Relaxed crystal structures

CaMnSeO4 (P4/mmm), relaxed in r2SCAN+U:
{"group": "P4/mmm", "cell": {"a": 5.287, "c": 8.494}, "sites": [["Ca", "2e", 0, 0.5, 0.5], ["Mn", "2g", 0, 0, 0.2636], ["Se", "2h", 0.5, 0.5, 0.2508], ["O", "8r", 0.2651, 0.2651, 0.3223]]}

CaMnSeO4 (P21/c), relaxed in r2SCAN+U:
{"group": "P2_1/c", "cell": {"a": 9.247, "b": 6.721, "c": 6.772, "beta": 109.06}, "sites": [["Ca", "4e", 0.1428, 0.1283, 0.466], ["Mn", "4e", 0.5324, 0.6517, 0.1592], ["Se", "4e", 0.2238, 0.5955, 0.4787], ["O", "4e", 0.2357, 0.4413, 0.687], ["O", "4e", 0.1078, 0.445, 0.2924], ["O", "4e", 0.1131, 0.7796, 0.5095], ["O", "4e", 0.4279, 0.3745, 0.125]]}

CaMnSeO4 (P212121), relaxed in r2SCAN+U:
{"group": "P2_12_12_1", "cell": {"a": 8.27, "b": 6.099, "c": 8.352}, "sites": [["Ca", "4a", 0.2688, 0.3435, 0.4909], ["Mn", "4a", 0.0453, 0.0546, 0.2391], ["Se", "4a", 0.0908, 0.2009, 0.8596], ["O", "4a", 0.0055, 0.2967, 0.3991], ["O", "4a", 0.1161, 0.2904, 0.0526], ["O", "4a", 0.22, 0.9849, 0.8426], ["O", "4a", 0.1997, 0.4019, 0.7671]]}

CaSeO3 (P21/m), relaxed in r2SCAN+U:
{"group": "P2_1/m", "cell": {"a": 4.283, "b": 5.368, "c": 6.438, "beta": 111.18}, "sites": [["Ca", "2e", 0.3415, 0.25, 0.6882], ["Se", "2e", 0.0866, 0.25, 0.1518], ["O", "2e", 0.4413, 0.25, 0.0932], ["O", "4f", 0.1578, 0.0066, 0.3344]]}

CaSeO3 (R3c), relaxed in r2SCAN+U:
{"group": "R3c", "cell": {"a": 5.448, "c": 17.068}, "sites": [["Ca", "6a", 0, 0, 0], ["Se", "6a", 0, 0, 0.2837], ["O", "18b", 0.293, 0.0145, 0.2416]]}

CaMnSeO4 (P1), relaxed in r2SCAN+U:
{"group": "P1", "cell": {"a": 5.466, "b": 5.482, "c": 33.561, "alpha": 88.19, "beta": 89.63, "gamma": 60.36}, "sites": [["Ca", "1a", 0, 0, 0], ["Ca", "1a", 0.0147, 0.9461, 0.2514], ["Ca", "1a", 0.0344, 0.8896, 0.5042], ["Ca", "1a", 0.3426, 0.2976, 0.1671], ["Ca", "1a", 0.3607, 0.242, 0.42], ["Ca", "1a", 0.3782, 0.1878, 0.6724], ["Ca", "1a", 0.6691, 0.6505, 0.0828], ["Ca", "1a", 0.6884, 0.5936, 0.3357], ["Ca", "1a", 0.7061, 0.5385, 0.5894], ["Mn", "1a", 0.0466, 0.4857, 0.8298], ["Mn", "1a", 0.0623, 0.1538, 0.7538], ["Mn", "1a", 0.0774, 0.7991, 0.8996], ["Mn", "1a", 0.375, 0.5042, 0.7529], ["Mn", "1a", 0.4057, 0.13, 0.8992], ["Mn", "1a", 0.4074, 0.8055, 0.8289], ["Mn", "1a", 0.7116, 0.5198, 0.685], ["Mn", "1a", 0.7225, 0.843, 0.7532], ["Mn", "1a", 0.7245, 0.1701, 0.8305], ["Se", "1a", 0.0074, 0.9687, 0.1438], ["Se", "1a", 0.0254, 0.9133, 0.3966], ["Se", "1a", 0.044, 0.8569, 0.6589], ["Se", "1a", 0.3336, 0.3207, 0.0594], ["Se", "1a", 0.3534, 0.2648, 0.3123], ["Se", "1a", 0.3713, 0.2093, 0.5651], ["Se", "1a", 0.6627, 0.659, 0.9716], ["Se", "1a", 0.6794, 0.6173, 0.228], ["Se", "1a", 0.6994, 0.5607, 0.481], ["O", "1a", 0.017, 0.6834, 0.1227], ["O", "1a", 0.034, 0.1979, 0.3755], ["O", "1a", 0.0372, 0.3479, 0.0379], ["O", "1a", 0.0514, 0.4907, 0.714], ["O", "1a", 0.0588, 0.8229, 0.7886], ["O", "1a", 0.063, 0.548, 0.2912], ["O", "1a", 0.0825, 0.2206, 0.544], ["O", "1a", 0.0935, 0.1132, 0.8644], ["O", "1a", 0.2859, 0.9841, 0.1227], ["O", "1a", 0.3022, 0.6294, 0.3755], ["O", "1a", 0.3477, 0.6048, 0.6345], ["O", "1a", 0.3512, 0.8947, 0.9459], ["O", "1a", 0.3522, 0.5997, 0.0385], ["O", "1a", 0.3617, 0.9798, 0.2913], ["O", "1a", 0.3692, 0.4702, 0.8672], ["O", "1a", 0.3765, 0.4939, 0.5439], ["O", "1a", 0.3873, 0.6319, 0.207], ["O", "1a", 0.3897, 0.1609, 0.7894], ["O", "1a", 0.4006, 0.8468, 0.714], ["O", "1a", 0.4092, 0.8437, 0.4598], ["O", "1a", 0.6031, 0.0347, 0.0377], ["O", "1a", 0.6326, 0.2794, 0.2913], ["O", "1a", 0.6483, 0.9288, 0.5439], ["O", "1a", 0.6879, 0.9019, 0.2069], ["O", "1a", 0.697, 0.1954, 0.7139], ["O", "1a", 0.7077, 0.276, 0.4599], ["O", "1a", 0.7172, 0.2509, 0.1225], ["O", "1a", 0.7222, 0.4932, 0.7907], ["O", "1a", 0.7308, 0.8384, 0.8645], ["O", "1a", 0.7332, 0.9279, 0.3756], ["O", "1a", 0.7549, 0.3505, 0.9519], ["O", "1a", 0.7826, 0.8128, 0.6349], ["O", "1a", 0.8935, 0.7605, 0.953], ["O", "1a", 0.9562, 0.3335, 0.2069], ["O", "1a", 0.9783, 0.5755, 0.4599], ["O", "1a", 0.993, 0.1693, 0.6346]]}

CaMnSeO4 (Pnma), relaxed in r2SCAN+U:
{"group": "Pnma", "cell": {"a": 8.479, "b": 6.38, "c": 7.563}, "sites": [["Ca", "4c", 0.2229, 0.25, 0.2887], ["Mn", "4a", 0, 0, 0], ["Se", "4c", 0.4056, 0.25, 0.9189], ["O", "4c", 0.4099, 0.25, 0.6948], ["O", "4c", 0.485, 0.25, 0.3364], ["O", "8d", 0.2187, 0.5473, 0.4728]]}

CaMnSeO4 (P-1), relaxed in r2SCAN+U:
{"group": "P-1", "cell": {"a": 9.157, "b": 6.798, "c": 6.58, "alpha": 90.74, "beta": 91.8, "gamma": 90.15}, "sites": [["Ca", "2i", 0.1837, 0.1447, 0.093], ["Ca", "2i", 0.1639, 0.6324, 0.3392], ["Se", "2i", 0.1527, 0.1605, 0.5746], ["Se", "2i", 0.1831, 0.6627, 0.8562], ["Mn", "2i", 0.473, 0.3407, 0.3581], ["Mn", "2i", 0.4967, 0.1455, 0.8286], ["O", "2i", 0.1552, 0.9719, 0.405], ["O", "2i", 0.2495, 0.3239, 0.4368], ["O", "2i", 0.2734, 0.0903, 0.7594], ["O", "2i", 0.1936, 0.4701, 0.015], ["O", "2i", 0.0909, 0.82, 0.0129], ["O", "2i", 0.0537, 0.5999, 0.6771], ["O", "2i", 0.4267, 0.6487, 0.3585], ["O", "2i", 0.4399, 0.1437, 0.1331]]}

CaMnSeO4 (P-1), relaxed in r2SCAN+U:
{"group": "P-1", "cell": {"a": 18.613, "b": 6.811, "c": 6.62, "alpha": 89.85, "beta": 85.04, "gamma": 79.29}, "sites": [["Ca", "2i", 0.0942, 0.0791, 0.0488], ["Ca", "2i", 0.0798, 0.5867, 0.3118], ["Ca", "2i", 0.2663, 0.2213, 0.4124], ["Ca", "2i", 0.2508, 0.7448, 0.6709], ["Se", "2i", 0.0827, 0.1185, 0.5324], ["Se", "2i", 0.0873, 0.6181, 0.8272], ["Se", "2i", 0.2516, 0.2215, 0.9027], ["Se", "2i", 0.2637, 0.7043, 0.1825], ["Mn", "2i", 0.4077, 0.9558, 0.6346], ["Mn", "2i", 0.4328, 0.1477, 0.1076], ["Mn", "2i", 0.4384, 0.6204, 0.9035], ["Mn", "2i", 0.4167, 0.4346, 0.4504], ["O", "2i", 0.0763, 0.9302, 0.372], ["O", "2i", 0.1351, 0.2444, 0.3705], ["O", "2i", 0.142, 0.011, 0.6985], ["O", "2i", 0.0949, 0.4241, 0.989], ["O", "2i", 0.0358, 0.7974, 0.9887], ["O", "2i", 0.0276, 0.5701, 0.662], ["O", "2i", 0.2524, 0.4088, 0.734], ["O", "2i", 0.295, 0.0333, 0.7393], ["O", "2i", 0.3147, 0.2504, 0.0636], ["O", "2i", 0.2696, 0.8905, 0.3442], ["O", "2i", 0.2163, 0.5693, 0.3493], ["O", "2i", 0.1994, 0.8058, 0.026], ["O", "2i", 0.3873, 0.6577, 0.6398], ["O", "2i", 0.3957, 0.1619, 0.4204], ["O", "2i", 0.4499, 0.9171, 0.8993], ["O", "2i", 0.4461, 0.4556, 0.1553]]}

CaMnSeO4 (C2), relaxed in r2SCAN+U:
{"group": "C2", "cell": {"a": 9.522, "b": 9.489, "c": 18.43, "beta": 94.43}, "sites": [["Ca", "4c", 0.6167, 0.9715, 0.084], ["Ca", "4c", 0.2372, 0.8557, 0.098], ["Ca", "4c", 0.8437, 0.034, 0.2679], ["Ca", "4c", 0.2136, 0.1558, 0.2559], ["Se", "4c", 0.3584, 0.1951, 0.0883], ["Se", "4c", 0.9568, 0.1015, 0.0865], ["Se", "4c", 0.089, 0.8077, 0.2478], ["Se", "4c", 0.491, 0.9108, 0.2673], ["Mn", "4c", 0.0809, 0.0193, 0.409], ["Mn", "4c", 0.2229, 0.6717, 0.4162], ["Mn", "4c", 0.3812, 0.0208, 0.4413], ["Mn", "4c", 0.2467, 0.3591, 0.4345], ["O", "4c", 0.5363, 0.2126, 0.094], ["O", "4c", 0.3495, 0.0423, 0.0382], ["O", "4c", 0.2934, 0.3224, 0.0308], ["O", "4c", 0.4738, 0.7783, 0.0841], ["O", "4c", 0.3132, 0.5951, 0.1376], ["O", "4c", 0.0931, 0.047, 0.1444], ["O", "4c", 0.9125, 0.7906, 0.249], ["O", "4c", 0.1024, 0.9588, 0.2984], ["O", "4c", 0.157, 0.6811, 0.3048], ["O", "4c", 0.9771, 0.2339, 0.2743], ["O", "4c", 0.1384, 0.4118, 0.2186], ["O", "4c", 0.3586, 0.9614, 0.2057], ["O", "4c", 0.2389, 0.163, 0.3917], ["O", "4c", 0.8715, 0.0204, 0.3967], ["O", "4c", 0.2205, 0.8691, 0.4526], ["O", "4c", 0.5915, 0.015, 0.4436]]}

CaMnSeO4 (P-1), relaxed in r2SCAN+U:
{"group": "P-1", "cell": {"a": 17.964, "b": 6.747, "c": 6.513, "alpha": 91.03, "beta": 85.48, "gamma": 90.2}, "sites": [["Ca", "2i", 0.0958, 0.131, 0.0613], ["Ca", "2i", 0.0831, 0.6296, 0.3164], ["Ca", "2i", 0.284, 0.3561, 0.4273], ["Ca", "2i", 0.248, 0.8811, 0.6798], ["Se", "2i", 0.0847, 0.1681, 0.5442], ["Se", "2i", 0.0883, 0.6644, 0.8297], ["Se", "2i", 0.2606, 0.356, 0.9099], ["Se", "2i", 0.2676, 0.833, 0.1917], ["Mn", "2i", 0.4339, 0.2355, 0.6888], ["Mn", "2i", 0.4344, 0.5149, 0.1564], ["Mn", "2i", 0.4369, 0.0156, 0.173], ["Mn", "2i", 0.4502, 0.7373, 0.652], ["O", "2i", 0.0771, 0.9715, 0.3823], ["O", "2i", 0.1398, 0.3165, 0.3839], ["O", "2i", 0.1445, 0.0873, 0.7132], ["O", "2i", 0.0975, 0.4718, 0.988], ["O", "2i", 0.037, 0.8173, 0.9977], ["O", "2i", 0.0251, 0.5902, 0.6642], ["O", "2i", 0.2675, 0.5507, 0.7463], ["O", "2i", 0.3082, 0.1892, 0.7459], ["O", "2i", 0.3196, 0.4098, 0.091], ["O", "2i", 0.2745, 0.0271, 0.3564], ["O", "2i", 0.2189, 0.6785, 0.3614], ["O", "2i", 0.2015, 0.9069, 0.0356], ["O", "2i", 0.4243, 0.2693, 0.3696], ["O", "2i", 0.4486, 0.5013, 0.8337], ["O", "2i", 0.4293, 0.7658, 0.3515], ["O", "2i", 0.4432, 0.9793, 0.852]]}

CaMnSeO4 (R-3), relaxed in r2SCAN+U:
{"group": "R-3", "cell": {"a": 15.334, "c": 9.434}, "sites": [["Ca", "18f", 0.0296, 0.2854, 0.2841], ["Mn", "18f", 0.0696, 0.5527, 0.6642], ["Se", "18f", 0.015, 0.1561, 0.659], ["O", "18f", 0.0208, 0.2277, 0.5198], ["O", "18f", 0.0226, 0.2612, 0.0421], ["O", "18f", 0.0808, 0.8439, 0.2488], ["O", "18f", 0.0923, 0.545, 0.4183]]}
